Relaxed structures from a DFT study of interstitial C at the metastable form of the coincidence interface of Si-terminated NiSi2(111) with O-terminated α-quartz SiO2(0001)

They can include metastable forms and reference structures, such as a clean host or a free molecule. Learned potentials proposed many of the starting structures, and made any amorphous part.

A periodic cell (CNi37O48Si94), relaxed in r2SCAN with the first 33 atoms held:
180
Lattice="9.52 3.2978 0 -7.616 6.5957 0 -0.1649 -0.3403 27.5244" pbc="T T T"
Si -4.725 6.438 22.574
Si 0.007 7.894 22.567
Si -1.216 3.281 22.749
Si 3.422 4.505 22.912
O 3.299 1.285 23.177
O 0.062 6.481 23.345
O -1.65 4.631 23.546
O 7.673 2.518 23.643
O -0.281 2.346 23.702
O 2.869 5.795 23.733
O -5.008 5.403 23.787
O 3.897 3.492 24.135
Si -0.904 5.771 24.498
Si 3.814 1.872 24.638
Si 0.181 2.374 25.287
Si 2.185 5.782 25.254
Si 0.182 8.958 25.283
Si -5.48 5.61 25.359
Si 5.989 5.664 25.499
Ni -1.783 7.681 25.869
Ni 2.107 1.283 26.104
Ni 4.049 4.513 26.11
Ni 0.314 4.602 26.08
Ni -1.708 1.211 26.214
Ni 2.094 7.889 26.163
Ni -3.618 4.494 26.277
Si 0.221 0.179 26.719
Si 5.904 3.304 26.705
Si 3.986 6.716 26.737
Si 2.149 3.438 26.804
Si -1.619 3.474 26.782
Si -3.626 6.698 26.785
Si 0.19 6.78 26.765
Si -1.531 8.129 0.688
Si 2.315 1.591 0.825
Si 4.218 4.816 0.813
Si 0.444 4.883 0.816
Si -1.491 1.583 0.892
Si -3.354 4.903 0.932
Si 2.308 8.181 0.862
Ni 6.13 3.719 1.601
Ni 4.236 7.034 1.608
Ni 0.39 7.083 1.642
Ni 0.413 0.492 1.666
Ni -1.447 3.782 1.682
Ni 2.331 3.773 1.696
Ni -3.398 7.097 1.678
Si 6.149 5.939 2.349
Si 0.437 2.675 2.415
Si 4.231 2.674 2.408
Si -5.301 5.963 2.358
Si -1.485 5.991 2.401
Si 2.304 5.981 2.366
Si 0.419 9.265 2.38
Si 6.145 3.743 3.919
Si 0.419 7.077 3.942
Si 4.238 7.053 3.929
Si 0.427 0.487 3.968
Si -1.456 3.781 3.972
Si 2.348 3.769 3.981
Si -3.374 7.082 3.965
Ni 6.157 5.938 4.678
Ni -5.283 5.961 4.697
Ni -1.473 5.987 4.744
Ni 2.321 5.98 4.714
Ni 0.433 9.265 4.726
Ni 0.443 2.686 4.764
Ni 4.258 2.67 4.76
Si -3.375 4.848 5.442
Si -1.459 1.564 5.493
Si 2.35 1.565 5.497
Si 0.427 4.888 5.52
Si 4.236 4.876 5.461
Si -1.458 8.177 5.54
Si 2.337 8.171 5.487
Si 6.17 5.929 7.021
Si -5.26 5.972 7.043
Si 0.463 2.678 7.089
Si 4.273 2.661 7.092
Si -1.463 6.003 7.075
Si 2.325 5.976 7.058
Si 0.457 9.253 7.072
Ni -3.363 4.833 7.721
Ni 4.235 4.869 7.743
Ni -1.425 1.547 7.796
Ni 2.37 1.567 7.803
Ni 0.422 4.901 7.844
Ni 2.365 8.168 7.79
Ni -1.435 8.191 7.882
Si 0.501 0.461 8.625
Si -1.468 3.751 8.57
Si 2.342 3.765 8.592
Si 6.149 3.804 8.635
Si -3.341 7.042 8.573
Si 4.255 7.046 8.564
Si 0.461 7.118 8.674
Si -1.334 1.526 10.149
Si -3.351 4.832 10.06
Si 4.188 4.791 10.09
Si 0.37 4.96 10.221
Si 2.391 8.19 10.192
Si 2.509 1.617 10.29
Si -1.481 8.324 10.457
Ni -1.518 3.714 10.837
Ni 2.195 3.861 10.832
Ni -3.263 6.934 10.798
Ni 4.232 7.003 10.792
Ni 0.606 0.441 10.882
Ni 6.209 4.022 10.867
Ni 0.489 7.22 10.939
Ni 4.232 2.694 11.389
Si 0.46 2.634 11.61
Si 8.079 2.864 11.744
Si -5.101 5.931 11.694
Si -1.357 5.992 11.69
Si 2.258 5.995 11.691
Si -3.445 3.062 12.068
Ni 4.117 4.957 12.411
C -4.646 4.439 12.659
Si -1.28 3.055 13.143
Si 3.721 2.978 13.547
Si 8.042 4.063 13.813
Si -0.879 5.24 13.91
Si 4.009 6.715 13.898
O 2.295 3.042 14.386
O 4.598 1.917 14.468
O 2.754 7.555 14.538
O -0.19 0.172 14.631
O 0.608 5.124 14.606
O 6.741 4.166 14.821
O -1.804 6.138 14.877
O 5.061 6.397 15.116
Si 1.463 3.985 15.414
Si 2.083 8.706 15.447
Si -2.673 7.334 15.535
Si 6.079 5.324 15.766
O 0.681 8.144 16.007
O -4.014 6.627 16.088
O 0.431 3.057 16.274
O -2.227 2.918 16.358
O 2.531 4.747 16.367
O -6.457 5.817 16.654
O 5.194 4.522 16.848
O -1.819 7.939 16.773
Si -0.888 3.129 17.236
Si -5.004 6.149 17.265
Si -0.298 8.168 17.286
Si 3.706 4.595 17.482
O -0.882 4.589 17.912
O -4.473 4.822 18.047
O 7.415 2.969 18.08
O 2.445 0.759 18.314
O 3.484 3.212 18.253
O 0.187 6.979 18.263
O -0.915 2.001 18.383
O 3.652 5.868 18.462
Si -0.329 5.647 19.002
Si 4.291 7.183 19.144
Si 2.997 1.994 19.177
Si 7.901 4.064 19.157
O 0.923 5.026 19.834
O 3.076 8.037 19.758
O -1.582 6.05 19.927
O 1.739 2.502 20.047
O 6.612 4.5 20.045
O -0.487 0.184 20.125
O 4.269 1.515 20.05
O -4.195 3.446 20.309
Si 1.136 3.765 20.841
Si 2.327 8.966 20.829
Si -2.433 7.048 20.856
Si 5.89 5.466 21.128
O -0.348 3.491 21.407
O -3.433 6.061 21.675
O -6.083 6.457 21.703
O -1.385 7.937 21.73
O 1.333 8.002 21.664
O 4.647 4.758 21.898
O 2.156 4.015 22.058
O -2.589 2.578 22.286

A periodic cell (CNi37O48Si94), relaxed in r2SCAN with the first 33 atoms held:
180
Lattice="9.52 3.2978 0 -7.616 6.5957 0 -0.1649 -0.3403 27.5244" pbc="T T T"
Si -4.725 6.438 22.574
Si 0.007 7.894 22.567
Si -1.216 3.281 22.749
Si 3.422 4.505 22.912
O 3.299 1.285 23.177
O 0.062 6.481 23.345
O -1.65 4.631 23.546
O 7.673 2.518 23.643
O -0.281 2.346 23.702
O 2.869 5.795 23.733
O -5.008 5.403 23.787
O 3.897 3.492 24.135
Si -0.904 5.771 24.498
Si 3.814 1.872 24.638
Si 0.181 2.374 25.287
Si 2.185 5.782 25.254
Si 0.182 8.958 25.283
Si -5.48 5.61 25.359
Si 5.989 5.664 25.499
Ni -1.783 7.681 25.869
Ni 2.107 1.283 26.104
Ni 4.049 4.513 26.11
Ni 0.314 4.602 26.08
Ni -1.708 1.211 26.214
Ni 2.094 7.889 26.163
Ni -3.618 4.494 26.277
Si 0.221 0.179 26.719
Si 5.904 3.304 26.705
Si 3.986 6.716 26.737
Si 2.149 3.438 26.804
Si -1.619 3.474 26.782
Si -3.626 6.698 26.785
Si 0.19 6.78 26.765
Si -1.541 8.089 0.689
Si 2.307 1.542 0.826
Si 0.434 4.836 0.815
Si 4.212 4.77 0.814
Si -1.5 1.523 0.893
Si -3.36 4.846 0.93
Si 2.297 8.129 0.864
Ni 6.12 3.665 1.612
Ni 0.372 7.028 1.648
Ni 4.228 6.981 1.605
Ni 0.407 0.431 1.671
Ni -1.454 3.718 1.681
Ni 2.321 3.72 1.69
Ni -3.409 7.034 1.679
Si 0.431 2.61 2.413
Si 4.216 2.608 2.402
Si -5.31 5.898 2.368
Si -1.5 5.922 2.406
Si 2.294 5.925 2.36
Si 6.139 5.881 2.355
Si 0.411 9.203 2.39
Si 6.13 3.647 3.931
Si 0.39 6.974 3.949
Si 4.224 6.96 3.926
Si 0.413 0.381 3.972
Si -1.471 3.673 3.972
Si 2.329 3.674 3.974
Si -3.395 6.978 3.965
Ni 4.231 2.566 4.746
Ni 6.14 5.842 4.687
Ni -5.3 5.853 4.714
Ni 2.304 5.887 4.7
Ni 0.419 9.155 4.745
Ni 0.437 2.575 4.759
Ni -1.506 5.863 4.759
Si 4.214 4.771 5.448
Si 2.335 1.448 5.508
Si -1.472 1.459 5.486
Si -3.405 4.734 5.488
Si 0.415 4.778 5.5
Si -1.49 8.057 5.519
Si 2.327 8.057 5.514
Si 2.31 5.841 7.044
Si 6.139 5.791 7.03
Si 0.443 2.53 7.082
Si 4.234 2.503 7.076
Si -5.288 5.822 7.067
Si -1.519 5.83 7.091
Si 0.434 9.098 7.086
Ni 4.207 4.716 7.721
Ni -1.447 1.402 7.782
Ni 2.341 1.41 7.819
Ni -3.424 4.669 7.805
Ni 0.41 4.759 7.811
Ni -1.492 8.009 7.838
Ni 2.351 8.008 7.842
Si -1.49 3.605 8.532
Si 0.472 0.306 8.647
Si 2.314 3.602 8.581
Si 6.128 3.627 8.553
Si -3.387 6.879 8.635
Si 0.414 6.97 8.643
Si 4.216 6.857 8.658
Si 4.166 4.581 10.047
Si -1.399 1.358 10.136
Si -3.459 4.62 10.207
Si 0.351 4.808 10.162
Si 2.427 1.417 10.338
Si 2.382 8.02 10.255
Si -1.577 8.057 10.365
Ni -1.479 3.603 10.764
Ni 2.171 3.718 10.828
Ni 6.183 3.704 10.771
Ni 0.513 0.282 10.911
Ni -3.378 6.717 10.879
Ni 4.209 6.765 10.944
Ni 0.416 7.07 10.892
Ni 4.176 2.473 11.393
Si 0.443 2.494 11.606
Si 2.109 5.849 11.693
Si 6.247 5.789 11.671
Si -1.409 5.856 11.662
Si 8.015 2.684 11.816
Si -5.217 5.708 11.886
Ni 4.386 4.669 12.323
C 3.405 6.156 12.859
Si -1.34 3.032 13.035
Si 3.687 2.886 13.541
Si 7.946 4.114 13.802
Si 4.076 7.492 13.832
Si -0.984 5.185 13.887
O 2.314 3.103 14.437
O 4.563 1.839 14.453
O 0.513 5.093 14.555
O -0.282 0.476 14.749
O -4.174 3.589 14.691
O 6.637 4.392 14.775
O -1.922 6.04 14.88
O 2.983 8.071 14.87
Si 1.398 4.021 15.418
Si -2.743 7.271 15.536
Si 6.035 5.698 15.568
Si 2.048 9.104 15.659
O -4.123 6.646 16.097
O 0.662 8.393 16.07
O 0.385 3.091 16.291
O -2.26 3.152 16.311
O 2.362 4.853 16.414
O 4.99 5.026 16.588
O -1.849 7.888 16.732
O -6.621 6.281 16.94
Si -0.941 3.106 17.241
Si -0.349 8.127 17.294
Si 3.634 4.762 17.412
Si -5.058 6.283 17.364
O -4.626 4.839 17.986
O 0.201 6.808 18.04
O 3.673 3.299 18.096
O -1.053 1.796 18.164
O -0.894 4.411 18.178
O 7.24 2.77 18.319
O 2.7 0.835 18.463
O 3.535 5.899 18.547
Si -0.389 5.683 19.027
Si 3.107 2.216 19.158
Si 7.809 4.017 19.168
Si 4.2 7.238 19.157
O 3.018 8.143 19.748
O 1.761 2.802 19.834
O -1.686 6.309 19.756
O 6.554 4.592 20.012
O 0.812 5.258 20.035
O -0.541 0.28 20.179
O 4.27 1.827 20.21
O -4.266 3.521 20.317
Si 1.117 3.881 20.848
Si -2.481 7.202 20.837
Si 2.286 9.045 20.852
Si 5.85 5.536 21.119
O -0.341 3.462 21.401
O -3.465 6.138 21.593
O -6.109 6.5 21.736
O 1.321 8.032 21.658
O -1.387 7.957 21.761
O 4.629 4.799 21.893
O 2.153 3.992 22.071
O -2.607 2.622 22.267

A periodic cell (CNi37O48Si94), relaxed in r2SCAN with the first 33 atoms held:
180
Lattice="9.52 3.2978 0 -7.616 6.5957 0 -0.1649 -0.3403 27.5244" pbc="T T T"
Si -4.725 6.438 22.574
Si 0.007 7.894 22.567
Si -1.216 3.281 22.749
Si 3.422 4.505 22.912
O 3.299 1.285 23.177
O 0.062 6.481 23.345
O -1.65 4.631 23.546
O 7.673 2.518 23.643
O -0.281 2.346 23.702
O 2.869 5.795 23.733
O -5.008 5.403 23.787
O 3.897 3.492 24.135
Si -0.904 5.771 24.498
Si 3.814 1.872 24.638
Si 0.181 2.374 25.287
Si 2.185 5.782 25.254
Si 0.182 8.958 25.283
Si -5.48 5.61 25.359
Si 5.989 5.664 25.499
Ni -1.783 7.681 25.869
Ni 2.107 1.283 26.104
Ni 4.049 4.513 26.11
Ni 0.314 4.602 26.08
Ni -1.708 1.211 26.214
Ni 2.094 7.889 26.163
Ni -3.618 4.494 26.277
Si 0.221 0.179 26.719
Si 5.904 3.304 26.705
Si 3.986 6.716 26.737
Si 2.149 3.438 26.804
Si -1.619 3.474 26.782
Si -3.626 6.698 26.785
Si 0.19 6.78 26.765
Si -1.555 8.132 0.688
Si 2.285 1.591 0.826
Si 4.188 4.817 0.814
Si 0.413 4.886 0.814
Si -1.528 1.584 0.891
Si -3.381 4.906 0.931
Si 2.274 8.181 0.864
Ni 6.093 3.723 1.607
Ni 4.204 7.041 1.598
Ni 0.352 7.086 1.647
Ni 0.374 0.493 1.657
Ni -1.48 3.782 1.687
Ni 2.293 3.773 1.69
Ni -3.431 7.098 1.677
Si 0.4 2.673 2.414
Si 4.189 2.675 2.407
Si 6.11 5.945 2.352
Si -5.34 5.968 2.353
Si -1.526 5.99 2.406
Si 2.272 5.983 2.351
Si 0.379 9.27 2.384
Si 6.085 3.75 3.923
Si 0.355 7.075 3.948
Si 4.18 7.064 3.921
Si 0.364 0.485 3.962
Si -1.518 3.777 3.976
Si 2.285 3.767 3.972
Si -3.435 7.085 3.964
Ni -5.349 5.971 4.689
Ni 2.268 5.98 4.685
Ni 6.082 5.95 4.686
Ni 0.367 9.268 4.734
Ni 0.383 2.673 4.765
Ni 4.19 2.674 4.755
Ni -1.546 5.982 4.755
Si -1.537 1.575 5.485
Si 2.288 1.565 5.51
Si -3.453 4.857 5.463
Si 0.372 4.888 5.484
Si 4.166 4.874 5.466
Si -1.534 8.178 5.539
Si 2.276 8.167 5.475
Si -5.35 5.982 7.041
Si 2.255 5.979 7.027
Si 6.062 5.952 7.028
Si 0.374 2.682 7.084
Si 4.181 2.664 7.088
Si -1.566 5.996 7.085
Si 0.364 9.265 7.071
Ni -1.548 1.579 7.794
Ni 2.288 1.569 7.825
Ni -3.48 4.851 7.76
Ni 0.357 4.912 7.782
Ni 4.139 4.867 7.761
Ni 2.279 8.161 7.776
Ni -1.537 8.186 7.875
Si 0.376 0.479 8.545
Si -1.552 3.792 8.534
Si 2.233 3.759 8.616
Si 6.062 3.797 8.613
Si -3.434 7.047 8.646
Si 4.155 7.04 8.599
Si 0.366 7.109 8.627
Si -3.485 4.812 10.136
Si 4.095 4.772 10.098
Si -1.501 1.601 10.17
Si 0.32 4.99 10.151
Si 2.3 8.179 10.169
Si 2.364 1.586 10.349
Si -1.596 8.264 10.4
Ni 0.426 0.449 10.75
Ni -1.52 3.857 10.772
Ni 2.073 3.838 10.868
Ni 6.113 3.929 10.854
Ni -3.393 6.907 10.898
Ni 4.149 7.004 10.864
Ni 0.403 7.202 10.888
Ni 4.12 2.676 11.39
Si -5.349 5.943 11.609
Si 2.172 6.009 11.611
Si 0.29 2.565 11.692
Si 7.981 2.806 11.725
Si -1.411 6.033 11.69
Si 6.052 6.028 11.712
Ni 4.02 4.941 12.415
Si -1.757 3.482 13.083
C -0.473 2.24 13.299
Si 3.705 2.952 13.537
Si 8.389 3.972 13.807
Si -0.872 5.452 13.924
Si 3.981 6.156 14.135
O 2.282 2.959 14.364
O -7.602 6.381 14.531
O 4.665 2.103 14.577
O 0.588 5.04 14.57
O 2.929 7.269 14.623
O 7.085 4.193 14.825
O -1.563 6.465 14.943
O 5.308 6.339 15.041
Si 1.488 3.934 15.376
Si 2.266 8.466 15.503
Si -2.538 7.538 15.628
Si 6.325 5.274 15.765
O 2.681 4.738 16.202
O -3.809 6.702 16.171
O 0.892 7.963 16.173
O -2.101 2.952 16.438
O 0.567 3.083 16.411
O -6.226 5.693 16.614
O 5.321 4.494 16.769
O -1.684 8.145 16.86
Si -0.779 3.238 17.319
Si -4.854 6.191 17.288
Si 3.821 4.616 17.383
Si -0.151 8.269 17.37
O -0.76 4.761 17.854
O 7.659 3.162 17.96
O 3.544 3.284 18.228
O -4.322 4.923 18.16
O 2.449 0.843 18.255
O 3.761 5.957 18.277
O 0.18 7.175 18.508
O -0.856 2.212 18.56
Si 3.031 2.054 19.14
Si -0.3 5.74 19.061
Si 4.352 7.211 19.12
Si 7.998 4.168 19.18
O 3.098 8.01 19.741
O 0.939 5.08 19.88
O 4.288 1.523 20.011
O 1.781 2.567 20.012
O 6.654 4.471 20.047
O -1.606 6.01 19.956
O -0.42 0.207 20.122
O -4.194 3.394 20.297
Si 1.141 3.786 20.848
Si 2.347 8.946 20.816
Si -2.438 7.054 20.851
Si 5.903 5.431 21.128
O -0.34 3.485 21.406
O 1.326 8.006 21.644
O -3.442 6.071 21.665
O -6.074 6.438 21.697
O -1.385 7.938 21.724
O 4.653 4.73 21.891
O 2.151 4.008 22.075
O -2.584 2.57 22.281

A periodic cell (CNi37O48Si94), relaxed in r2SCAN with the first 33 atoms held:
180
Lattice="9.52 3.2978 0 -7.616 6.5957 0 -0.1649 -0.3403 27.5244" pbc="T T T"
Si -4.725 6.438 22.574
Si 0.007 7.894 22.567
Si -1.216 3.281 22.749
Si 3.422 4.505 22.912
O 3.299 1.285 23.177
O 0.062 6.481 23.345
O -1.65 4.631 23.546
O 7.673 2.518 23.643
O -0.281 2.346 23.702
O 2.869 5.795 23.733
O -5.008 5.403 23.787
O 3.897 3.492 24.135
Si -0.904 5.771 24.498
Si 3.814 1.872 24.638
Si 0.181 2.374 25.287
Si 2.185 5.782 25.254
Si 0.182 8.958 25.283
Si -5.48 5.61 25.359
Si 5.989 5.664 25.499
Ni -1.783 7.681 25.869
Ni 2.107 1.283 26.104
Ni 4.049 4.513 26.11
Ni 0.314 4.602 26.08
Ni -1.708 1.211 26.214
Ni 2.094 7.889 26.163
Ni -3.618 4.494 26.277
Si 0.221 0.179 26.719
Si 5.904 3.304 26.705
Si 3.986 6.716 26.737
Si 2.149 3.438 26.804
Si -1.619 3.474 26.782
Si -3.626 6.698 26.785
Si 0.19 6.78 26.765
Si -1.562 8.138 0.687
Si 2.28 1.601 0.824
Si 4.186 4.826 0.812
Si 0.408 4.892 0.813
Si -1.533 1.593 0.891
Si -3.39 4.917 0.93
Si 2.267 8.187 0.863
Ni 0.37 0.499 1.65
Ni 6.09 3.731 1.603
Ni 0.342 7.092 1.639
Ni 4.196 7.05 1.591
Ni -1.486 3.792 1.677
Ni 2.29 3.785 1.684
Ni -3.442 7.111 1.674
Si 2.264 5.996 2.346
Si 6.103 5.957 2.342
Si 0.395 2.684 2.398
Si 4.184 2.688 2.401
Si -5.346 5.975 2.354
Si -1.538 6 2.4
Si 0.375 9.277 2.375
Si 6.077 3.77 3.918
Si 0.337 7.087 3.94
Si 4.169 7.082 3.912
Si 0.354 0.496 3.955
Si -1.529 3.797 3.965
Si 2.277 3.789 3.965
Si -3.454 7.109 3.961
Ni 0.376 2.69 4.738
Ni 4.179 2.703 4.75
Ni -5.362 5.984 4.693
Ni -1.574 5.999 4.745
Ni 2.254 6.005 4.675
Ni 6.075 5.975 4.667
Ni 0.358 9.274 4.719
Si -1.547 1.587 5.459
Si 2.277 1.584 5.495
Si -3.473 4.872 5.48
Si 0.353 4.909 5.457
Si 4.157 4.908 5.454
Si -1.549 8.197 5.527
Si 2.264 8.186 5.488
Si -5.371 6.003 7.045
Si 2.242 6.013 7.016
Si 6.047 5.981 7.004
Si 0.362 2.699 7.054
Si 4.164 2.705 7.074
Si -1.605 6.026 7.071
Si 0.35 9.281 7.056
Ni 0.323 4.94 7.737
Ni 4.135 4.915 7.746
Ni -1.559 1.587 7.754
Ni 2.275 1.599 7.809
Ni -3.516 4.862 7.793
Ni 2.263 8.187 7.804
Ni -1.564 8.217 7.862
Si -1.58 3.796 8.501
Si 0.368 0.503 8.562
Si 2.236 3.812 8.556
Si 6.031 3.836 8.585
Si -3.456 7.079 8.634
Si 0.342 7.162 8.64
Si 4.11 7.066 8.687
Si 0.291 4.987 10.026
Si -1.522 1.635 10.09
Si 4.094 4.891 10.114
Si -3.556 4.842 10.169
Si 2.269 8.259 10.218
Si 2.379 1.658 10.297
Si -1.668 8.354 10.348
Ni -1.579 3.836 10.748
Ni 0.41 0.572 10.787
Ni 2.085 3.934 10.791
Ni 6.075 4.022 10.817
Ni -3.412 6.961 10.891
Ni 0.347 7.346 10.908
Ni 4.092 7.098 10.989
Ni 4.087 2.76 11.386
Si -1.429 6.022 11.517
Si 0.341 2.722 11.553
Si -5.375 6.041 11.633
Si 7.946 2.974 11.665
Si -3.452 2.8 11.752
Si 1.774 5.841 11.944
Ni 3.84 5.024 12.46
C 0.108 6.292 12.648
Si -1.354 3.284 13.083
Si 3.633 2.949 13.546
Si 8.109 4.173 13.725
Si -0.568 5.406 14.039
Si 3.942 6.422 14.056
O 2.208 2.943 14.407
O -0.123 0.204 14.507
O 4.598 1.992 14.484
O 2.968 7.652 14.483
O 6.848 4.234 14.797
O -1.78 6.199 14.76
O 0.586 5.007 15.11
O 5.228 6.472 15.051
Si 2.199 8.793 15.377
Si -2.59 7.384 15.491
Si 1.559 3.822 15.607
Si 6.257 5.406 15.756
O 0.846 8.158 15.978
O -3.89 6.667 16.122
O -2.018 2.984 16.297
O 2.781 4.602 16.343
O 0.653 2.884 16.587
O -6.363 5.945 16.583
O -1.681 7.993 16.684
O 5.393 4.673 16.901
Si -0.176 8.212 17.23
Si -0.781 3.145 17.334
Si -4.926 6.214 17.262
Si 3.899 4.591 17.516
O -0.768 4.641 17.92
O 7.513 3.027 18.003
O -4.463 4.857 18.038
O 2.523 0.817 18.317
O 3.734 3.215 18.308
O 0.254 7.045 18.258
O 3.686 5.887 18.442
O -1.029 2.106 18.527
Si -0.304 5.736 19.011
Si 4.338 7.192 19.139
Si 3.043 2.059 19.191
Si 7.897 4.058 19.182
O -1.623 6.142 19.846
O 3.13 8.013 19.8
O 1.733 2.652 19.92
O 0.903 5.161 19.934
O -0.447 0.166 20.087
O 6.594 4.378 20.098
O 4.202 1.556 20.184
O -4.112 3.409 20.252
Si 1.129 3.83 20.842
Si 2.345 8.959 20.832
Si -2.451 7.06 20.875
Si 5.905 5.432 21.124
O -0.343 3.5 21.406
O -3.427 6.037 21.683
O -6.082 6.476 21.703
O -1.384 7.929 21.74
O 1.332 8.012 21.66
O 4.634 4.784 21.892
O 2.163 3.99 22.061
O -2.575 2.561 22.275

A periodic cell (CNi37O48Si94), relaxed in r2SCAN with the first 33 atoms held:
180
Lattice="9.52 3.2978 0 -7.616 6.5957 0 -0.1649 -0.3403 27.5244" pbc="T T T"
Si -4.725 6.438 22.574
Si 0.007 7.894 22.567
Si -1.216 3.281 22.749
Si 3.422 4.505 22.912
O 3.299 1.285 23.177
O 0.062 6.481 23.345
O -1.65 4.631 23.546
O 7.673 2.518 23.643
O -0.281 2.346 23.702
O 2.869 5.795 23.733
O -5.008 5.403 23.787
O 3.897 3.492 24.135
Si -0.904 5.771 24.498
Si 3.814 1.872 24.638
Si 0.181 2.374 25.287
Si 2.185 5.782 25.254
Si 0.182 8.958 25.283
Si -5.48 5.61 25.359
Si 5.989 5.664 25.499
Ni -1.783 7.681 25.869
Ni 2.107 1.283 26.104
Ni 4.049 4.513 26.11
Ni 0.314 4.602 26.08
Ni -1.708 1.211 26.214
Ni 2.094 7.889 26.163
Ni -3.618 4.494 26.277
Si 0.221 0.179 26.719
Si 5.904 3.304 26.705
Si 3.986 6.716 26.737
Si 2.149 3.438 26.804
Si -1.619 3.474 26.782
Si -3.626 6.698 26.785
Si 0.19 6.78 26.765
Si -1.542 8.126 0.686
Si 2.304 1.585 0.824
Si 4.206 4.815 0.811
Si 0.433 4.879 0.814
Si -1.503 1.577 0.891
Si -3.364 4.899 0.929
Si 2.294 8.179 0.86
Ni 6.115 3.717 1.598
Ni 4.22 7.036 1.6
Ni 0.374 7.079 1.637
Ni 0.4 0.486 1.666
Ni -1.458 3.774 1.681
Ni 2.319 3.767 1.689
Ni -3.411 7.09 1.677
Si 6.131 5.938 2.342
Si 0.425 2.669 2.411
Si 4.216 2.667 2.402
Si -5.315 5.96 2.36
Si -1.5 5.983 2.397
Si 2.29 5.977 2.353
Si 0.402 9.26 2.376
Si 6.119 3.745 3.914
Si 0.388 7.066 3.935
Si 4.208 7.054 3.92
Si 0.403 0.476 3.967
Si -1.481 3.769 3.969
Si 2.325 3.756 3.971
Si -3.398 7.076 3.962
Ni 6.119 5.946 4.667
Ni -5.305 5.96 4.705
Ni -1.501 5.972 4.74
Ni 2.292 5.968 4.688
Ni 0.4 9.255 4.718
Ni 0.424 2.671 4.756
Ni 4.237 2.665 4.753
Si 4.205 4.871 5.45
Si -1.497 1.565 5.465
Si 2.33 1.563 5.501
Si -3.4 4.846 5.46
Si 0.402 4.877 5.503
Si -1.49 8.159 5.533
Si 2.311 8.156 5.461
Si 6.115 5.939 7.01
Si 2.29 5.958 7.031
Si 4.24 2.649 7.086
Si 0.427 2.671 7.078
Si -5.284 5.971 7.052
Si -1.511 5.978 7.071
Si 0.405 9.238 7.052
Ni 4.193 4.861 7.731
Ni 2.328 8.147 7.75
Ni -1.498 1.554 7.755
Ni 2.342 1.574 7.815
Ni -3.401 4.828 7.761
Ni 0.385 4.889 7.817
Ni -1.483 8.148 7.873
Si 0.431 0.465 8.528
Si -1.498 3.748 8.561
Si 2.303 3.782 8.621
Si 6.098 3.772 8.568
Si -3.385 7.022 8.637
Si 4.226 7.026 8.577
Si 0.424 7.089 8.667
Si -1.447 1.531 10.104
Si -3.382 4.803 10.145
Si 4.191 4.766 10.1
Si 2.366 8.196 10.074
Si 0.389 4.932 10.208
Si 2.456 1.621 10.291
Si -1.523 8.171 10.419
Ni 0.493 0.482 10.757
Ni -1.501 3.723 10.8
Ni 6.183 3.825 10.786
Ni 4.295 6.981 10.815
Ni 2.204 3.853 10.864
Ni -3.364 6.885 10.889
Ni 0.523 7.146 10.948
Ni 4.192 2.654 11.421
Si 0.438 2.646 11.586
Si 8.057 2.796 11.698
Si 6.168 5.884 11.718
Si -5.316 5.987 11.678
Si -1.376 5.96 11.697
Si 2.408 6.523 12.076
Ni 4.055 4.936 12.424
C 3.792 7.804 12.621
Si -1.362 2.997 13.089
Si 3.662 2.966 13.559
Si 8.16 3.959 13.784
Si -0.981 5.183 13.915
Si 4.026 6.683 14.01
O 2.24 3.026 14.4
O -0.056 -0.03 14.505
O 4.552 1.912 14.477
O 0.49 5.055 14.639
O 5.421 6.473 14.835
O 6.927 4.12 14.873
O -1.927 6.086 14.864
O 2.982 7.359 15.101
Si 1.388 3.941 15.434
Si -2.736 7.319 15.538
Si 2.138 8.656 15.571
Si 6.182 5.327 15.69
O 0.669 8.163 16.013
O -4.094 6.665 16.121
O 0.403 2.974 16.306
O 2.422 4.72 16.405
O -2.231 2.896 16.473
O 5.087 4.588 16.607
O -6.57 6.013 16.804
O -1.836 7.909 16.75
Si -0.875 3.114 17.311
Si -5.051 6.181 17.327
Si -0.33 8.194 17.273
Si 3.687 4.572 17.409
O -0.81 4.595 17.939
O 7.35 3.023 18.029
O -4.541 4.782 17.988
O 3.584 3.151 18.148
O 0.173 7.038 18.282
O 2.524 0.721 18.455
O -0.915 2.02 18.486
O 3.683 5.791 18.456
Si -0.346 5.705 19.017
Si 4.318 7.118 19.123
Si 3.036 2.05 19.185
Si 7.909 4.027 19.166
O 3.128 7.925 19.828
O 1.75 2.648 19.948
O 0.879 5.148 19.927
O -1.659 6.112 19.858
O -0.441 0.073 20.03
O 4.261 1.635 20.15
O 6.654 4.4 20.124
O -4.101 3.385 20.227
Si 1.125 3.828 20.846
Si 2.357 8.912 20.828
Si -2.455 7.089 20.858
Si 5.915 5.431 21.13
O -0.349 3.484 21.403
O -3.439 6.072 21.662
O -6.082 6.456 21.694
O -1.375 7.933 21.73
O 1.344 7.994 21.684
O 4.637 4.777 21.89
O 2.151 4.005 22.071
O -2.591 2.577 22.298
